Relaxed structures: amorphous Ge50In20S30

A learned potential made each cell by melting and quenching, and DFT then relaxed it at 0 K.

A cell of the glass, with its volume free (Ge50In20S30), relaxed in r2SCAN+rVV10:
100
Lattice="13.2944 0 0 0 13.2944 0 0 0 13.2944" pbc="T T T"
In 1.441 1.005 0.015
Ge 7.844 2.358 0.132
In 11.929 9.298 0.466
S 3.381 11.917 0.473
S 12.482 2.855 0.637
In 6.546 7.74 0.706
S 8.911 8.562 0.653
Ge 10.155 12.533 0.849
S 6.894 11.407 0.906
In 0.384 5.853 1.035
S 12.369 12.087 1.003
S 1.13 8.794 1.24
Ge 3.061 4.164 1.795
Ge 10.997 3.809 2.143
S 4.621 8.494 2.069
Ge 8.898 2.535 2.413
S 7.937 6.012 2.355
S 5.794 1.194 2.507
In 3.771 13.034 2.681
S 1.474 0.762 2.845
Ge 10.212 6.11 2.875
In 9.969 9.962 2.913
Ge 9.501 0.165 3.036
Ge 5.018 3.272 3.249
In 3.484 6.46 3.161
Ge 1.514 3.168 3.468
Ge 7.382 4.151 3.615
In 0.704 9.544 3.668
Ge 12.478 3.479 4.026
Ge 11.872 7.821 4.052
Ge 0.454 12.265 4.217
In 7.196 0.036 4.422
S 4.475 11.477 4.393
Ge 11.389 13.021 4.575
S 7.066 9.45 4.666
S 2.394 7.996 4.922
S 9.997 5.224 5.007
S 4.372 2.43 5.325
Ge 12.251 5.627 5.26
S 5.007 6.148 5.315
Ge 7.185 5.458 5.721
Ge 11.838 1.873 5.786
Ge 2.319 3.381 5.757
Ge 8.191 7.841 5.836
In 4.893 8.63 5.929
Ge 10.55 8.737 5.946
Ge 10.449 11.238 6.048
S 7.881 2.141 6.185
In 7.806 11.459 6.318
Ge 1.628 12.842 6.306
Ge 4.083 12.478 6.417
In 2.004 5.95 6.736
Ge 0.806 1.77 6.871
Ge 9.957 2.429 7.315
S 0.583 9.268 7.43
In 5.806 1.195 7.547
S 4.075 10.428 7.501
Ge 12.622 5.853 7.707
S 6.977 8.151 7.815
Ge 11.877 8.252 8.028
Ge 0.627 11.467 8.046
Ge 11.502 11.786 8.146
In 7.322 5.572 8.415
S 4.14 3.33 8.493
S 3.461 6.99 8.558
In 6.553 10.635 8.627
In 9.985 4.815 8.738
Ge 10.456 0.559 8.852
Ge 0.694 2.384 9.196
Ge 4.84 5.379 9.386
S 3.64 13.208 9.632
Ge 10.959 9.96 9.714
Ge 0.486 4.8 9.779
Ge 6.786 1.188 10.086
Ge 2.96 2.075 10.077
S 7.71 3.353 10.118
In 1.165 7.592 10.141
Ge 1.788 11.994 10.242
Ge 12.247 1.213 10.353
Ge 8.785 13.056 10.438
Ge 8.627 10.518 10.587
S 2.891 10.026 10.795
Ge 11.542 4.811 10.941
Ge 5.172 10.608 10.892
In 9.204 7.225 11.247
S 12.649 9.935 11.248
Ge 4.195 5.026 11.783
S 5.521 8.521 11.759
In 12.902 12.453 11.811
Ge 11.247 2.627 12.031
Ge 8.113 4.497 12.152
Ge 5.764 1.447 12.336
Ge 3.585 2.663 12.404
S 2.521 6.445 12.38
Ge 9.525 0.92 12.467
S 11.562 6.459 12.5
Ge 5.395 12.294 12.739
Ge 8.759 10.702 13.077
S 5.967 5.322 13.194
In 3.304 8.827 13.188

A cell of the glass, with its volume free (Ge50In20S30), relaxed in r2SCAN+rVV10:
100
Lattice="13.2983 0 0 0 13.2983 0 0 0 13.2983" pbc="T T T"
S 2.501 1.385 0.145
In 8.843 7.25 0.124
Ge 3.109 10.939 0.104
S 8.167 10.066 0.179
S 4.571 9.249 0.493
Ge 0.781 2.689 0.907
S 12.845 6.453 1.01
S 5.693 12.928 1.01
Ge 3.169 6.204 1.323
In 10.458 10.167 1.412
Ge 12.153 1.172 1.73
Ge 1.295 7.78 1.675
In 6.399 3.984 1.781
In 6.264 10.49 1.901
In 3.12 12.852 1.934
Ge 10.65 5.436 2.335
Ge 2.051 4.218 2.409
S 6.85 7.874 2.54
In 6.882 1.063 2.676
Ge 5.217 6.211 2.715
S 0.463 13.081 2.787
Ge 10.107 12.448 2.9
Ge 10.44 7.921 2.954
In 0.061 10.433 3.219
S 3.952 3.166 3.262
S 8.511 4.495 3.471
S 7.958 11.655 3.566
In 9.349 1.89 3.834
S 4.394 10.771 3.78
S 11.806 2.421 3.867
Ge 3.459 1.07 4.05
Ge 1.047 7.482 4.135
Ge 8.4 7.945 4.294
Ge 1.018 5.043 4.509
Ge 11.841 5.305 4.722
S 11.29 11.548 4.774
Ge 11.999 7.801 4.884
In 2.915 9.073 4.918
S 5.527 0.552 5.025
In 12.794 0.443 5.209
Ge 5.278 5.994 5.177
Ge 7.736 5.759 5.268
Ge 8.058 10.151 5.365
Ge 1.905 1.45 5.902
S 1.603 10.918 6.147
In 5.691 10.89 6.065
S 8.372 2.139 6.319
Ge 2.171 3.836 6.314
S 4.916 8.045 6.27
Ge 6.034 2.179 6.556
Ge 4.604 4.234 6.743
Ge 10.017 10.799 6.651
Ge 8.676 4.339 7.036
Ge 11.056 4.76 7.03
Ge 11.464 8.829 7.019
Ge 11.76 0.755 7.617
In 3.573 11.606 7.597
S 3.17 0.835 7.698
S 0.6 6.471 8.15
In 0.173 10.053 8.181
Ge 1.008 4.209 8.403
Ge 10.883 6.843 8.417
S 8.486 7.024 8.443
Ge 12.106 3.073 8.481
Ge 7.891 9.25 8.535
In 9.687 12.725 8.639
In 4.389 7.502 8.801
S 7.173 12.223 8.845
In 5.958 1.09 8.931
S 13.067 12.622 8.935
Ge 5.23 4.975 9.084
Ge 1.819 8.151 9.187
Ge 7.773 4.652 9.338
S 7.999 2.243 9.914
In 1.838 0.556 9.97
S 6.031 9.088 9.982
S 2.889 11.246 9.995
S 9.455 10.371 10.166
Ge 1.842 3.23 10.462
Ge 11.498 9.383 10.584
S 4.484 0.723 10.948
Ge 11.362 2.851 10.87
Ge 10.91 6.912 11.017
Ge 10.768 0.319 11.138
Ge 3.983 4.196 11.104
Ge 9.649 4.701 11.075
In 7.364 11.584 11.526
Ge 4.584 11.784 11.536
Ge 1.642 7.607 11.553
Ge 0.086 3.732 12.046
Ge 13.046 6.146 12.022
Ge 7.525 2.102 12.16
Ge 3.693 6.368 12.204
In 6.157 7.543 12.208
S 12.515 12.758 12.451
S 8.864 0.245 12.634
Ge 12.184 10.481 12.728
In 4.893 2.502 12.976
S 8.611 3.984 13.03
Ge 1.161 9.472 13.109

A cell of the glass, with its volume free (Ge50In20S30), relaxed in r2SCAN+rVV10:
100
Lattice="13.3372 0 0 0 13.3372 0 0 0 13.3372" pbc="T T T"
Ge 8.235 6.393 0.207
Ge 2.272 11.018 0.252
Ge 6.273 10.135 0.427
S 13.258 0.722 0.786
Ge 1.987 1.653 0.799
Ge 1.575 5.998 0.752
Ge 3.874 7.139 0.871
S 10.567 6.324 0.952
Ge 5.536 0.449 1.186
In 12.589 8.315 1.391
Ge 7.368 8.268 1.546
In 7.993 4.322 1.923
Ge 10.274 11.247 1.993
Ge 6.582 11.851 2.141
In 9.205 1.896 2.242
In 11.902 2.447 2.357
S 5.476 3.954 2.553
Ge 1.468 10.995 2.59
In 0.058 4.895 2.808
Ge 5.462 7.323 2.769
Ge 9.215 9.106 2.893
Ge 4.926 1.844 3.145
Ge 8.695 12.78 3.087
Ge 2.475 2.154 3.217
S 2.312 8.89 3.324
Ge 10.581 7 3.37
S 2.438 4.357 3.564
Ge 12.381 11.388 3.553
S 3.015 12.363 3.652
S 12.467 0.382 4.036
Ge 5.099 11.43 3.997
S 8.663 5.69 4.114
Ge 4.487 9.076 4.161
In 5.946 5.493 4.624
Ge 1.034 1.151 5.051
In 9.767 3.307 5.153
S 13.242 6.145 5.186
Ge 8.663 9.548 5.334
Ge 5.567 1.448 5.548
In 1.02 8.372 5.459
Ge 8.59 12.047 5.457
S 0.346 10.754 5.817
S 10.734 8.735 5.978
Ge 6.105 12.397 6.132
S 13.253 2.85 6.16
S 7.005 3.077 6.195
Ge 3.688 4.479 6.244
In 2.161 12.496 6.433
Ge 1.169 4.739 6.552
Ge 4.494 8.819 6.625
S 3.603 2.092 6.658
S 10.294 13.004 6.703
In 10.551 5.93 7.031
Ge 5.903 6.698 7.034
S 2.605 7.757 7.229
In 11.579 10.769 7.257
Ge 4.293 11.218 7.44
S 7.943 6.782 7.93
In 7.685 9.397 7.866
S 4.653 5.323 8.333
S 0.22 5.34 8.533
S 0.244 12.626 8.568
In 6.188 2.889 8.763
S 13.24 9.085 8.906
S 7.268 0.222 8.996
In 9.787 0.253 9.219
S 10.211 2.97 9.162
In 12.765 3.017 9.155
S 9.941 10.422 9.165
In 3.671 1.744 9.576
Ge 1.064 10.842 9.842
Ge 3.539 10.851 9.763
Ge 0.925 1.053 9.954
S 10.624 6.915 9.951
In 2.458 6.532 10.15
Ge 11.389 9.035 10.266
Ge 6.708 9.221 10.326
S 7.54 4.434 10.526
Ge 4.316 8.718 10.669
In 8.076 7.016 10.874
Ge 4.123 12.893 10.926
S 3.223 3.866 11.116
Ge 6.535 13.018 11.093
Ge 9.642 3.749 11.309
Ge 10.439 0.038 11.752
Ge 12.885 0.212 11.898
Ge 7.568 10.909 11.864
S 13.002 3.52 11.987
In 11.656 5.67 12.032
Ge 0.241 11.175 12.144
In 5.595 3.84 12.333
S 0.458 7.17 12.429
Ge 11.624 9.711 12.587
Ge 6.82 1.5 12.721
S 5.368 6.304 12.659
Ge 9.789 11.284 12.836
Ge 9.276 1.836 12.876
Ge 1.743 3.796 12.879
Ge 4.001 9.358 13.074
Ge 3.446 13.182 13.3

A cell of the glass, with its volume free (Ge50In20S30), relaxed in r2SCAN+rVV10:
100
Lattice="13.2871 0 0 0 13.2871 0 0 0 13.2871" pbc="T T T"
Ge 4.795 8.535 0.048
Ge 2.46 5.186 0.233
S 2.107 1.417 0.288
Ge 3.244 12.583 0.405
Ge 9.527 1.815 0.529
Ge 8.909 10.409 0.561
S 7.958 3.477 0.663
Ge 1.01 8.686 0.689
Ge 3.024 7.37 1.123
Ge 10.953 6.615 1.245
Ge 5.574 12.239 1.435
Ge 8.466 6.965 1.468
In 5.417 2.611 1.631
Ge 10.674 11.781 1.591
Ge 11.868 4.414 1.926
Ge 5.468 9.885 2.034
S 5.384 5.303 2.069
Ge 1.066 4.397 2.161
Ge 12.445 8.197 2.38
Ge 7.822 9.149 2.388
Ge 9.378 0.375 2.473
Ge 1.638 2.03 2.495
Ge 7.561 4.981 2.515
S 13.032 0.822 2.644
In 1.557 11.852 3.049
In 6.799 0.533 3.217
Ge 11.3 10.191 3.321
In 3.757 7.046 3.647
Ge 3.498 0.878 3.806
S 4.109 9.671 3.844
In 10.756 4.012 4.337
Ge 1.638 5.505 4.275
S 10.218 1.287 4.387
Ge 9.056 9.834 4.403
S 4.226 3.055 4.485
Ge 13.187 7.168 4.521
S 12.828 11.145 4.686
Ge 8.093 4.257 4.822
S 8.027 11.809 4.997
In 12.774 0.98 5.16
Ge 6.399 2.432 5.151
S 7.197 6.368 5.28
S 11.03 6.52 5.339
S 1.993 0.19 5.482
In 5.125 11.723 5.594
Ge 4.831 6.115 5.925
S 12.602 3.43 5.97
Ge 2.856 4.241 6.039
In 0.002 9.095 6.268
In 8.457 8.386 6.503
In 9.525 13.183 6.586
Ge 6.484 0.954 7.153
S 6.241 9.838 7.305
S 11.978 13.142 7.271
In 4.228 8.239 7.434
S 2.202 9.828 7.432
In 11.965 5.478 7.516
S 8.521 1.904 7.619
In 2.107 2.067 7.761
S 1.029 6.356 7.892
Ge 11.152 9.431 7.879
In 3.133 12.4 8.065
S 4.915 2.304 8.233
In 5.307 5.057 8.568
S 8.097 5.066 8.609
S 8.782 11.726 8.683
Ge 6.318 11.788 8.739
Ge 8.632 7.244 8.842
S 10.95 7.33 9.058
In 11.584 1.274 9.342
S 12.6 10.467 9.422
S 11.715 3.851 9.511
In 2.313 4.603 9.508
In 1.246 8.393 9.476
S 3.801 7.736 9.963
Ge 9.849 12.845 10.379
S 0.556 1.041 10.51
In 4.299 2.089 10.724
Ge 2.302 11.376 10.676
Ge 6.42 10.444 10.786
S 7.034 1.803 10.852
Ge 7.845 8.454 10.861
In 8.124 4.082 11.052
Ge 4.147 9.658 11.219
Ge 11.291 11.008 11.21
Ge 10.704 4.608 11.44
S 3.964 12.895 11.453
S 5.912 5.352 11.611
S 0.969 5.369 11.806
Ge 0.293 7.586 11.831
Ge 9.9 9.108 11.978
Ge 8.323 0.438 12.095
Ge 11.232 6.998 12.147
Ge 13.144 1.133 12.621
Ge 4.424 3.822 12.726
Ge 6.838 7.187 12.777
Ge 7.081 11.75 12.801
Ge 1.383 10.989 13.083
Ge 11.553 3.04 13.192
Ge 12.455 12.083 13.172

A cell of the glass, with its volume free (Ge50In20S30), relaxed in r2SCAN+rVV10:
100
Lattice="13.2863 0 0 0 13.2863 0 0 0 13.2863" pbc="T T T"
S 10.297 10.49 0.034
Ge 8.654 6.1 0.168
Ge 6.163 8.792 0.225
In 4.331 5.222 0.513
S 11.681 3.8 0.674
Ge 8.839 12.173 0.77
S 1.86 1.983 1.045
In 5.641 1.643 1.179
S 8.317 8.081 1.194
In 2.465 8.905 1.647
Ge 12.34 5.685 1.895
In 9.155 4.214 2.002
S 1.388 5.222 2.01
In 6.569 10.822 1.967
In 12.895 0.914 2.147
S 4.412 7.256 2.098
In 11.939 8.647 2.223
Ge 2.894 12.53 2.208
S 0.731 11.773 2.336
S 10.293 13.022 2.519
S 4.671 3.579 2.592
S 4.028 10.649 2.94
Ge 2.343 3.206 3.106
S 6.584 0.299 3.191
In 8.811 1.778 3.435
In 7.787 6.836 3.515
S 0.877 8.276 3.801
Ge 10.986 11.208 3.799
Ge 10.825 5.368 3.868
S 10.368 7.605 4.077
S 7.513 9.782 4.345
In 4.31 6.753 4.516
Ge 3.086 0.102 4.594
In 0.429 10.544 4.793
Ge 12.782 1.416 4.932
S 2.306 5.362 5.134
Ge 5.367 0.698 5.164
Ge 3.673 9.338 5.419
Ge 9.327 10.765 5.536
S 12.164 12.516 5.587
Ge 1.816 1.806 5.86
S 2.576 11.453 5.864
Ge 9.132 1.801 6.047
Ge 5.947 10.131 5.972
Ge 11.623 5.001 6.136
In 0.388 6.82 6.254
S 8.053 5.415 6.428
Ge 5.168 2.759 6.567
Ge 11.405 2.554 6.665
Ge 6.287 12.367 6.727
Ge 8.65 12.791 6.841
Ge 2.845 3.897 6.876
In 5.738 6.681 6.896
S 12.977 9.241 6.94
In 10.375 8.957 7.217
Ge 7.575 3.282 7.263
Ge 9.969 6.256 7.499
S 3.332 8.485 7.578
S 6.975 8.821 7.686
S 2.035 1.039 8.124
Ge 4.305 1.348 8.541
In 1.141 11.516 8.525
Ge 5.025 12.27 8.811
S 5.203 5.322 8.931
Ge 0.609 5.744 8.869
Ge 12.201 1.767 8.962
Ge 3.668 10.111 9.191
Ge 8.861 12.634 9.289
Ge 10.212 10.545 9.44
Ge 8.483 3.34 9.572
Ge 12.194 4.148 9.737
Ge 9.98 5.311 9.762
Ge 5.875 9.106 9.78
Ge 9.96 1.424 9.887
S 12.113 11.627 9.935
S 13.11 7.624 9.965
In 2.736 4.592 10.127
Ge 5.403 6.841 10.617
Ge 6.705 12.406 10.636
Ge 4.44 2.447 10.795
In 1.001 1.63 11.016
In 1.992 9.115 11.121
Ge 6.735 3.402 11.246
Ge 9.408 9.419 11.426
S 1.691 12.311 11.388
S 3.324 6.845 11.573
Ge 7.092 10.158 11.635
Ge 10.07 6.961 11.653
Ge 5.119 0.461 12.139
Ge 12.908 4.555 12.128
Ge 12.499 7.037 12.156
In 9.671 0.843 12.422
Ge 6.506 5.552 12.356
In 12.663 11.422 12.465
S 3.882 10.089 12.879
Ge 3.35 12.251 12.903
S 12.24 0.623 13
S 7.775 2.608 13.236
Ge 1.851 4.068 13.27
Ge 0.286 9.022 13.267

A cell of the glass, with its volume free (Ge50In20S30), relaxed in r2SCAN+rVV10:
100
Lattice="13.3352 0 0 0 13.3352 0 0 0 13.3352" pbc="T T T"
S 1.851 3.946 0.036
Ge 8.197 0.753 0.191
In 8.001 10.237 0.17
Ge 11.383 3.105 0.282
S 3.831 6.787 0.286
Ge 12.701 9.412 0.269
Ge 10.656 0.763 0.378
In 8.628 7.327 0.706
Ge 0.431 2.326 0.754
Ge 5.935 3.602 0.847
In 4.381 13.23 0.963
S 12.191 7.29 1.11
Ge 5.932 7.006 1.187
S 7.096 12.463 1.369
S 7.822 2.456 1.662
In 2.991 9.222 1.755
S 5.702 9.242 1.985
S 4.306 2.48 2.175
S 9.771 9.844 2.215
Ge 11.845 10.736 2.242
In 2.901 4.887 2.405
Ge 11.758 13.189 2.384
Ge 0.79 0.672 2.633
In 10.706 4.244 2.558
Ge 0.531 7.269 2.778
S 13.257 4.972 3.036
S 9.28 6.347 3.006
Ge 2.56 12.093 2.968
S 5.643 5.751 3.111
In 7.655 0.042 3.904
Ge 8.599 10.718 4.041
Ge 6.764 9.011 4.072
Ge 10.26 0.595 4.232
Ge 7.343 6.568 4.357
S 3.908 0.021 4.465
Ge 4.521 2.509 4.533
S 10.705 2.804 4.637
Ge 12.486 10.231 4.595
S 0.71 1.791 4.657
S 12.837 7.995 4.774
S 6.761 2.438 5.08
Ge 1.235 11.517 5.067
S 2.326 6.425 5.234
In 0.645 4.348 5.376
Ge 5.214 10.108 5.648
Ge 5.75 12.521 5.635
In 10.494 6.973 5.765
Ge 10.359 10.51 5.804
In 4.506 5.119 5.919
Ge 2.816 10.093 6.322
Ge 1.22 0.323 6.39
Ge 10.627 12.869 6.435
In 7.426 5.29 6.777
In 9.827 3.847 6.864
S 12.208 5.018 7.031
Ge 2.257 7.823 7.029
Ge 3.306 1.486 7.217
S 2.328 3.681 7.236
In 6.172 1.272 7.438
Ge 6.036 9.014 7.652
Ge 8.64 0.036 7.797
Ge 12.612 0.003 7.829
S 4.427 7.324 7.933
Ge 8.156 7.705 7.95
Ge 9.939 9.522 8.045
Ge 2.539 10.628 8.738
Ge 9.584 2.031 8.822
In 0.809 4.878 8.932
In 5.908 3.968 8.993
Ge 0.682 7.562 9.026
Ge 8.726 11.369 9.242
Ge 0.259 11.496 9.184
Ge 12.21 9.354 9.263
Ge 6.328 10.702 9.432
S 3.119 0.768 9.518
Ge 11.685 1.297 9.729
Ge 4.171 12.001 9.906
S 3.404 4.593 10.156
S 13.16 3.007 10.421
Ge 7.769 7.666 10.402
Ge 2.349 8.714 10.397
S 8.136 2.695 10.508
S 10.44 5.513 10.529
S 6.533 5.846 11.03
In 4.222 6.971 11.009
Ge 7.003 0.73 11.242
S 6.306 9.257 11.271
In 2.976 2.492 11.482
Ge 11.243 9.386 11.538
Ge 9.65 11.29 11.526
Ge 0.302 12.162 11.649
Ge 11.389 13.072 11.648
Ge 9.839 7.417 11.695
Ge 12.217 4.688 11.818
S 4.008 11.671 12.116
S 5.319 1.925 12.439
In 0.885 6.615 12.478
S 1.421 0.731 12.633
In 8.75 4.407 12.573
In 1.807 10.116 12.565
